Relaxed structures from a DFT study of Si on Al's site at the threading edge (a-type) dislocation in AlN (P63mc)

They can include metastable forms and reference structures, such as a clean host or a free molecule. Learned potentials proposed many of the starting structures, and made any amorphous part.

The defect in the dipole's cell (Al339N340Si, charge +1), relaxed in r2SCAN:
680
Lattice="26.4386 0 -0.0002 1.6211 26.9622 -0.0001 0 0 9.9566" pbc="T T T"
Al 21.14 19.192 0.002
Al 18.114 19.424 0.005
Al 19.826 22.144 0.094
N 9.005 9.066 1.818
N 22.264 16.18 1.843
N 22.137 0.137 1.899
N 18.87 0.213 1.899
N 25.426 0.212 1.897
N 2.323 0.395 1.895
N 15.538 0.418 1.896
N 5.65 0.581 1.896
N 12.226 0.602 1.897
N 8.942 0.676 1.897
N 20.538 2.826 1.893
N 23.766 2.813 1.893
N 0.593 2.902 1.894
N 17.287 2.929 1.896
N 3.911 3.076 1.895
N 13.977 3.12 1.896
N 7.273 3.296 1.898
N 10.624 3.326 1.899
N 18.989 5.536 1.892
N 22.167 5.476 1.889
N 25.35 5.499 1.89
N 2.132 5.614 1.894
N 15.78 5.674 1.897
N 5.423 5.83 1.901
N 12.489 5.904 1.904
N 8.983 6.254 1.928
N 20.661 8.197 1.883
N 23.724 8.168 1.882
N 26.78 8.243 1.881
N 17.625 8.32 1.884
N 3.347 8.426 1.878
N 14.647 8.519 1.879
N 6.236 8.714 1.855
N 11.785 8.799 1.852
N 22.212 10.875 1.876
N 25.201 10.902 1.874
N 19.237 10.989 1.879
N 1.711 11.08 1.875
N 16.311 11.207 1.881
N 4.616 11.337 1.87
N 13.406 11.427 1.87
N 7.505 11.61 1.855
N 10.502 11.641 1.854
N 20.758 13.63 1.872
N 23.711 13.551 1.866
N 26.628 13.73 1.872
N 17.871 13.91 1.885
N 3.091 13.989 1.875
N 14.943 14.096 1.877
N 6.012 14.22 1.868
N 9.006 14.314 1.866
N 12.006 14.268 1.869
N 25.128 16.352 1.863
N 1.566 16.644 1.878
N 19.446 16.625 1.894
N 16.486 16.777 1.883
N 4.5 16.86 1.875
N 13.524 16.923 1.878
N 7.494 16.978 1.874
N 10.517 16.997 1.874
N 23.65 18.955 1.865
N 21.182 19.325 1.926
N 26.398 19.276 1.871
N 18.119 19.441 1.885
N 2.896 19.491 1.878
N 5.92 19.621 1.879
N 15.11 19.573 1.884
N 8.987 19.679 1.88
N 12.06 19.662 1.881
N 23.896 21.671 1.915
N 19.953 22.023 1.865
N 27.361 22.012 1.891
N 4.164 22.195 1.889
N 16.84 22.171 1.892
N 7.361 22.306 1.888
N 10.532 22.339 1.887
N 13.69 22.292 1.889
N 22.088 24.415 1.909
N 25.433 24.45 1.904
N 2.368 24.686 1.896
N 18.702 24.701 1.9
N 5.675 24.864 1.893
N 15.411 24.868 1.895
N 8.933 24.97 1.893
N 12.166 24.971 1.894
Al 18.896 2.028 2.473
Al 22.147 1.956 2.472
Al 25.413 2.023 2.472
Al 2.285 2.19 2.474
Al 15.592 2.215 2.474
Al 5.623 2.383 2.474
Al 12.267 2.409 2.474
Al 8.951 2.491 2.474
Al 20.565 4.628 2.475
Al 23.762 4.615 2.474
Al 0.544 4.699 2.475
Al 17.355 4.731 2.476
Al 3.816 4.864 2.478
Al 14.09 4.912 2.478
Al 7.161 5.081 2.502
Al 10.723 5.124 2.493
Al 19.103 7.333 2.48
Al 22.185 7.271 2.478
Al 25.277 7.294 2.478
Al 1.912 7.405 2.48
Al 16.057 7.469 2.481
Al 4.92 7.598 2.482
Al 13.081 7.668 2.482
Al 7.769 7.909 2.484
Al 10.281 7.969 2.493
Al 20.693 9.985 2.48
Al 23.715 9.953 2.478
Al 26.728 10.031 2.478
Al 17.707 10.117 2.48
Al 3.249 10.221 2.476
Al 14.777 10.321 2.476
Al 6.153 10.494 2.47
Al 11.88 10.568 2.472
Al 9.012 10.764 2.469
Al 22.215 12.646 2.479
Al 25.215 12.673 2.478
Al 19.24 12.772 2.481
Al 1.716 12.868 2.475
Al 16.34 13.011 2.477
Al 4.623 13.125 2.473
Al 13.421 13.211 2.475
Al 7.532 13.361 2.474
Al 10.495 13.389 2.475
Al 23.738 15.293 2.481
Al 20.741 15.388 2.484
Al 26.653 15.503 2.475
Al 17.894 15.718 2.48
Al 3.102 15.779 2.476
Al 14.957 15.886 2.478
Al 6.03 15.993 2.476
Al 12.001 16.04 2.476
Al 9.01 16.082 2.475
Al 22.268 17.863 2.476
Al 25.136 18.093 2.485
Al 1.507 18.431 2.479
Al 19.549 18.453 2.486
Al 4.45 18.642 2.476
Al 16.567 18.567 2.48
Al 13.558 18.706 2.476
Al 7.47 18.757 2.474
Al 10.518 18.777 2.474
Si 22.782 20.351 2.483
Al 25.885 20.987 2.474
Al 18.391 21.222 2.459
Al 2.621 21.259 2.468
Al 5.799 21.402 2.471
Al 12.096 21.448 2.473
Al 15.229 21.36 2.472
Al 8.956 21.464 2.472
Al 23.763 23.564 2.472
Al 20.318 23.717 2.461
Al 27.194 23.795 2.471
Al 4.07 23.98 2.471
Al 17.006 23.961 2.466
Al 7.328 24.095 2.471
Al 10.548 24.131 2.472
Al 13.76 24.084 2.472
Al 22.11 26.264 2.47
Al 25.414 26.291 2.468
Al 2.319 26.481 2.472
Al 18.778 26.486 2.471
Al 5.645 26.659 2.472
Al 15.464 26.666 2.471
Al 8.933 26.77 2.472
Al 12.189 26.773 2.472
N 7.735 7.83 4.34
N 10.31 7.865 4.341
N 9.016 10.735 4.326
N 22.248 17.836 4.326
N 25.106 18.081 4.343
N 22.731 20.483 4.257
N 18.896 2.045 4.385
N 22.148 1.972 4.384
N 25.416 2.049 4.382
N 2.287 2.22 4.383
N 15.593 2.239 4.385
N 5.629 2.411 4.388
N 12.266 2.432 4.389
N 8.953 2.513 4.389
N 20.567 4.639 4.379
N 23.762 4.628 4.378
N 0.542 4.718 4.379
N 17.36 4.742 4.381
N 3.813 4.887 4.383
N 14.097 4.929 4.385
N 7.186 5.12 4.39
N 10.719 5.148 4.392
N 19.109 7.33 4.371
N 22.185 7.273 4.371
N 25.273 7.296 4.37
N 1.9 7.401 4.367
N 16.074 7.456 4.369
N 4.892 7.577 4.361
N 13.116 7.638 4.362
N 23.716 9.949 4.366
N 20.69 9.976 4.368
N 26.733 10.021 4.365
N 17.701 10.098 4.368
N 3.256 10.204 4.363
N 14.773 10.298 4.366
N 6.159 10.468 4.353
N 11.878 10.537 4.352
N 22.211 12.637 4.363
N 19.223 12.75 4.366
N 25.225 12.662 4.36
N 1.732 12.851 4.363
N 16.325 12.985 4.369
N 4.638 13.106 4.361
N 13.409 13.19 4.362
N 7.543 13.341 4.35
N 10.491 13.37 4.35
N 23.739 15.281 4.352
N 20.718 15.362 4.361
N 26.663 15.488 4.358
N 17.874 15.682 4.371
N 3.111 15.762 4.365
N 14.947 15.868 4.369
N 6.037 15.979 4.361
N 11.994 16.026 4.362
N 9.011 16.071 4.359
N 1.484 18.42 4.367
N 19.513 18.381 4.37
N 4.441 18.634 4.369
N 16.565 18.553 4.376
N 13.556 18.698 4.371
N 7.467 18.754 4.368
N 10.516 18.773 4.369
N 25.822 21.023 4.387
N 18.376 21.203 4.376
N 2.598 21.266 4.384
N 5.79 21.41 4.379
N 15.236 21.36 4.381
N 8.954 21.471 4.376
N 12.1 21.453 4.378
N 23.804 23.577 4.391
N 20.331 23.772 4.382
N 27.19 23.819 4.388
N 4.066 24.001 4.384
N 17.015 23.974 4.388
N 7.328 24.113 4.381
N 10.55 24.145 4.381
N 13.765 24.097 4.383
N 22.113 26.275 4.393
N 25.422 26.322 4.385
N 2.32 26.512 4.384
N 18.78 26.516 4.385
N 5.647 26.686 4.385
N 15.465 26.687 4.386
N 8.936 26.792 4.384
N 12.19 26.792 4.385
Al 5.417 5.841 4.939
Al 12.506 5.911 4.936
Al 8.995 6.312 4.86
Al 9.009 9.007 4.939
Al 24.061 21.768 4.945
Al 18.867 0.245 4.962
Al 22.141 0.17 4.961
Al 25.439 0.256 4.96
Al 2.331 0.431 4.961
Al 15.532 0.45 4.963
Al 5.655 0.609 4.96
Al 12.224 0.626 4.96
Al 8.943 0.697 4.959
Al 20.538 2.848 4.961
Al 23.77 2.838 4.96
Al 0.598 2.933 4.959
Al 17.285 2.954 4.959
Al 3.914 3.107 4.958
Al 13.977 3.145 4.958
Al 7.275 3.328 4.952
Al 10.624 3.349 4.952
Al 18.993 5.545 4.96
Al 22.168 5.487 4.961
Al 25.349 5.513 4.959
Al 2.127 5.628 4.955
Al 15.79 5.683 4.954
Al 20.661 8.192 4.965
Al 23.724 8.165 4.964
Al 26.781 8.238 4.964
Al 17.626 8.308 4.965
Al 3.345 8.412 4.963
Al 14.653 8.498 4.963
Al 6.241 8.682 4.953
Al 11.78 8.758 4.954
Al 22.21 10.861 4.969
Al 25.21 10.888 4.968
Al 19.226 10.967 4.969
Al 1.726 11.06 4.965
Al 16.298 11.179 4.965
Al 4.633 11.313 4.961
Al 13.393 11.399 4.963
Al 7.522 11.58 4.958
Al 10.493 11.611 4.959
Al 23.717 13.528 4.972
Al 20.741 13.598 4.974
Al 26.648 13.705 4.967
Al 17.846 13.869 4.967
Al 3.113 13.964 4.963
Al 14.925 14.069 4.967
Al 6.031 14.197 4.962
Al 11.993 14.246 4.964
Al 9.009 14.297 4.961
Al 22.25 16.143 4.979
Al 25.142 16.315 4.973
Al 19.403 16.544 4.973
Al 1.581 16.618 4.967
Al 4.513 16.84 4.967
Al 16.467 16.75 4.972
Al 13.511 16.905 4.968
Al 7.499 16.966 4.965
Al 10.512 16.986 4.965
Al 23.604 18.874 4.963
Al 21.089 19.084 5.007
Al 26.374 19.256 4.981
Al 18.106 19.415 4.988
Al 2.886 19.477 4.973
Al 5.917 19.617 4.968
Al 15.102 19.562 4.973
Al 8.985 19.678 4.966
Al 12.055 19.658 4.968
Al 27.371 22.036 4.972
Al 4.165 22.211 4.968
Al 16.829 22.186 4.975
Al 7.361 22.318 4.965
Al 10.532 22.348 4.965
Al 13.688 22.3 4.968
Al 22.096 24.452 4.969
Al 25.466 24.522 4.962
Al 2.379 24.724 4.965
Al 18.686 24.745 4.971
Al 5.68 24.891 4.964
Al 15.407 24.891 4.966
Al 8.936 24.989 4.963
Al 12.165 24.989 4.963
Al 19.818 22.143 5.072
N 6.236 8.714 6.833
N 11.785 8.799 6.831
N 9.005 9.066 6.796
N 4.616 11.338 6.848
N 13.405 11.426 6.848
N 7.505 11.61 6.833
N 10.501 11.641 6.833
N 23.709 13.552 6.845
N 6.012 14.22 6.847
N 9.005 14.314 6.844
N 12.005 14.267 6.848
N 22.256 16.185 6.832
N 25.132 16.348 6.845
N 23.634 18.936 6.811
N 19.997 22.001 6.844
N 22.14 0.141 6.877
N 18.872 0.211 6.878
N 25.431 0.221 6.876
N 2.324 0.397 6.873
N 15.54 0.415 6.875
N 5.65 0.581 6.874
N 12.227 0.601 6.875
N 8.943 0.676 6.876
N 20.538 2.827 6.872
N 23.767 2.815 6.872
N 0.594 2.905 6.872
N 17.288 2.928 6.874
N 3.911 3.077 6.873
N 13.978 3.118 6.875
N 7.273 3.296 6.876
N 10.624 3.325 6.877
N 18.989 5.536 6.87
N 22.167 5.476 6.868
N 25.351 5.5 6.868
N 2.133 5.615 6.872
N 15.78 5.673 6.875
N 5.424 5.831 6.879
N 12.49 5.904 6.883
N 8.983 6.254 6.907
N 20.661 8.197 6.861
N 23.724 8.168 6.86
N 26.781 8.243 6.859
N 17.624 8.319 6.862
N 3.348 8.426 6.856
N 14.647 8.518 6.857
N 22.211 10.875 6.854
N 25.201 10.902 6.852
N 19.236 10.987 6.857
N 1.712 11.08 6.853
N 16.309 11.204 6.859
N 20.755 13.627 6.851
N 26.629 13.729 6.851
N 17.864 13.901 6.863
N 3.091 13.99 6.853
N 14.941 14.094 6.856
N 1.566 16.646 6.856
N 19.421 16.595 6.872
N 16.479 16.772 6.861
N 4.5 16.86 6.853
N 13.521 16.923 6.856
N 7.494 16.978 6.852
N 10.515 16.997 6.853
N 21.091 19.229 6.861
N 26.39 19.288 6.859
N 18.105 19.429 6.866
N 2.893 19.491 6.857
N 5.919 19.621 6.858
N 15.105 19.572 6.862
N 8.986 19.68 6.858
N 12.058 19.662 6.86
N 24.014 21.745 6.861
N 27.359 22.015 6.877
N 4.162 22.195 6.869
N 16.853 22.167 6.87
N 7.36 22.306 6.866
N 10.533 22.339 6.866
N 13.693 22.291 6.868
N 22.101 24.415 6.888
N 25.454 24.483 6.882
N 2.372 24.69 6.874
N 18.709 24.691 6.876
N 5.675 24.865 6.872
N 15.414 24.865 6.874
N 8.933 24.97 6.871
N 12.167 24.971 6.872
Al 6.153 10.494 7.449
Al 9.012 10.764 7.448
Al 25.106 18.106 7.449
Al 22.665 20.446 7.421
Al 25.829 21.016 7.44
Al 18.407 21.208 7.435
Al 2.613 21.259 7.448
Al 5.797 21.402 7.449
Al 15.234 21.359 7.45
Al 23.805 23.57 7.439
Al 20.332 23.714 7.438
Al 27.197 23.801 7.449
Al 4.07 23.98 7.449
Al 17.01 23.957 7.445
Al 7.328 24.095 7.45
Al 22.115 26.264 7.448
Al 25.421 26.305 7.45
Al 18.781 26.481 7.448
Al 5.645 26.659 7.45
Al 15.465 26.664 7.45
Al 18.897 2.027 7.451
Al 22.147 1.958 7.451
Al 25.415 2.028 7.451
Al 2.286 2.191 7.452
Al 15.594 2.213 7.452
Al 5.623 2.383 7.452
Al 12.268 2.408 7.452
Al 8.951 2.491 7.452
Al 20.565 4.629 7.453
Al 23.762 4.616 7.453
Al 0.545 4.701 7.454
Al 17.355 4.73 7.454
Al 3.816 4.865 7.457
Al 14.09 4.911 7.456
Al 7.162 5.081 7.481
Al 10.723 5.124 7.471
Al 19.103 7.333 7.458
Al 22.185 7.272 7.456
Al 25.277 7.295 7.457
Al 1.912 7.405 7.459
Al 16.057 7.468 7.46
Al 4.92 7.598 7.46
Al 13.081 7.667 7.46
Al 7.769 7.909 7.462
Al 10.281 7.968 7.472
Al 20.693 9.985 7.458
Al 23.715 9.954 7.457
Al 26.728 10.032 7.456
Al 17.707 10.116 7.459
Al 3.249 10.222 7.454
Al 14.775 10.319 7.455
Al 11.88 10.568 7.451
Al 22.214 12.647 7.457
Al 25.214 12.675 7.456
Al 19.238 12.77 7.46
Al 1.717 12.869 7.454
Al 16.335 13.006 7.457
Al 4.622 13.126 7.451
Al 13.419 13.21 7.453
Al 7.532 13.361 7.453
Al 10.495 13.389 7.453
Al 23.734 15.298 7.458
Al 20.735 15.387 7.464
Al 26.653 15.504 7.455
Al 17.881 15.704 7.463
Al 3.101 15.781 7.454
Al 14.952 15.884 7.456
Al 6.029 15.993 7.454
Al 11.998 16.039 7.455
Al 9.009 16.082 7.454
Al 22.263 17.89 7.453
Al 1.496 18.436 7.456
Al 19.526 18.416 7.47
Al 4.447 18.643 7.454
Al 16.557 18.564 7.46
Al 13.554 18.706 7.455
Al 7.469 18.757 7.453
Al 10.517 18.777 7.453
Al 12.098 21.448 7.451
Al 8.956 21.464 7.45
Al 10.548 24.131 7.45
Al 13.761 24.083 7.45
Al 2.32 26.484 7.45
Al 8.934 26.77 7.45
Al 12.189 26.773 7.45
N 19.109 7.33 9.35
N 22.185 7.273 9.35
N 25.273 7.296 9.348
N 1.9 7.401 9.346
N 16.074 7.456 9.347
N 4.891 7.577 9.339
N 13.116 7.638 9.34
N 7.735 7.83 9.318
N 10.31 7.865 9.32
N 23.716 9.949 9.344
N 20.69 9.977 9.346
N 26.733 10.022 9.343
N 17.702 10.1 9.347
N 3.256 10.204 9.342
N 14.774 10.299 9.345
N 6.159 10.468 9.331
N 11.879 10.538 9.33
N 9.016 10.735 9.305
N 22.211 12.639 9.342
N 25.225 12.663 9.339
N 19.224 12.752 9.345
N 1.732 12.852 9.341
N 16.328 12.988 9.349
N 4.638 13.106 9.339
N 13.41 13.19 9.341
N 7.543 13.342 9.328
N 10.491 13.37 9.329
N 23.739 15.282 9.329
N 20.719 15.367 9.34
N 26.662 15.49 9.339
N 3.111 15.763 9.343
N 14.949 15.869 9.348
N 6.037 15.98 9.339
N 11.995 16.026 9.341
N 9.011 16.072 9.338
N 22.246 17.855 9.322
N 25.097 18.088 9.323
N 1.482 18.42 9.345
N 4.44 18.635 9.347
N 7.467 18.754 9.346
N 10.517 18.773 9.347
N 22.634 20.503 9.345
N 18.381 21.209 9.347
N 18.895 2.045 9.363
N 22.147 1.972 9.363
N 25.416 2.048 9.362
N 2.287 2.219 9.362
N 15.593 2.239 9.363
N 5.628 2.411 9.366
N 12.266 2.432 9.367
N 8.953 2.513 9.367
N 20.567 4.639 9.357
N 23.762 4.628 9.357
N 0.542 4.717 9.358
N 17.36 4.743 9.359
N 3.813 4.887 9.361
N 14.097 4.929 9.363
N 7.186 5.12 9.369
N 10.719 5.149 9.37
N 17.883 15.692 9.356
N 19.543 18.41 9.373
N 16.571 18.555 9.357
N 13.558 18.699 9.35
N 25.783 21.025 9.384
N 2.59 21.266 9.364
N 5.788 21.41 9.357
N 15.238 21.36 9.358
N 8.954 21.471 9.355
N 12.101 21.453 9.356
N 23.797 23.572 9.38
N 20.332 23.774 9.356
N 27.186 23.819 9.367
N 4.064 24.001 9.362
N 17.015 23.976 9.366
N 7.327 24.113 9.36
N 10.55 24.145 9.359
N 13.765 24.097 9.362
N 22.113 26.276 9.371
N 25.42 26.319 9.369
N 2.319 26.511 9.363
N 18.779 26.515 9.362
N 5.647 26.686 9.363
N 15.465 26.687 9.364
N 8.936 26.791 9.363
N 12.19 26.792 9.363
Al 8.995 6.312 9.839
Al 18.866 0.246 9.939
Al 22.14 0.169 9.939
Al 25.438 0.253 9.939
Al 2.33 0.43 9.94
Al 15.532 0.45 9.941
Al 5.654 0.609 9.938
Al 12.224 0.626 9.939
Al 8.943 0.697 9.937
Al 20.537 2.848 9.939
Al 23.769 2.837 9.939
Al 0.598 2.932 9.938
Al 17.285 2.954 9.938
Al 3.914 3.106 9.936
Al 13.977 3.145 9.936
Al 7.275 3.328 9.93
Al 10.624 3.349 9.93
Al 18.993 5.545 9.938
Al 22.168 5.487 9.939
Al 25.349 5.513 9.938
Al 2.127 5.628 9.933
Al 15.79 5.683 9.932
Al 5.416 5.841 9.917
Al 12.506 5.911 9.914
Al 20.661 8.192 9.943
Al 23.724 8.166 9.943
Al 26.781 8.238 9.942
Al 17.626 8.309 9.943
Al 3.345 8.412 9.941
Al 14.654 8.499 9.941
Al 6.241 8.682 9.931
Al 11.78 8.758 9.932
Al 9.009 9.007 9.918
Al 22.21 10.862 9.947
Al 25.209 10.888 9.946
Al 19.226 10.969 9.947
Al 1.725 11.061 9.943
Al 16.299 11.181 9.943
Al 4.633 11.313 9.939
Al 13.394 11.4 9.941
Al 7.522 11.58 9.936
Al 10.493 11.611 9.937
Al 23.716 13.53 9.949
Al 26.647 13.706 9.944
Al 17.85 13.875 9.946
Al 3.112 13.964 9.941
Al 14.926 14.07 9.945
Al 6.031 14.198 9.941
Al 11.993 14.246 9.942
Al 9.009 14.297 9.939
Al 22.252 16.155 9.944
Al 25.138 16.322 9.944
Al 1.581 16.619 9.944
Al 4.513 16.841 9.945
Al 13.513 16.906 9.947
Al 7.499 16.966 9.943
Al 10.513 16.986 9.943
Al 23.601 18.911 9.912
Al 26.37 19.259 9.945
Al 2.884 19.477 9.949
Al 5.916 19.617 9.946
Al 8.985 19.678 9.944
Al 12.056 19.658 9.946
Al 23.985 21.751 9.916
Al 27.355 22.033 9.939
Al 4.161 22.21 9.944
Al 7.36 22.318 9.943
Al 10.532 22.348 9.943
Al 13.689 22.3 9.945
Al 22.092 24.453 9.943
Al 25.458 24.512 9.939
Al 2.377 24.722 9.942
Al 5.679 24.89 9.942
Al 15.407 24.892 9.944
Al 8.935 24.989 9.941
Al 12.165 24.989 9.941
Al 20.742 13.603 9.951
Al 19.419 16.567 9.95
Al 16.471 16.753 9.951
Al 15.105 19.563 9.951
Al 16.832 22.187 9.952
Al 18.687 24.744 9.951
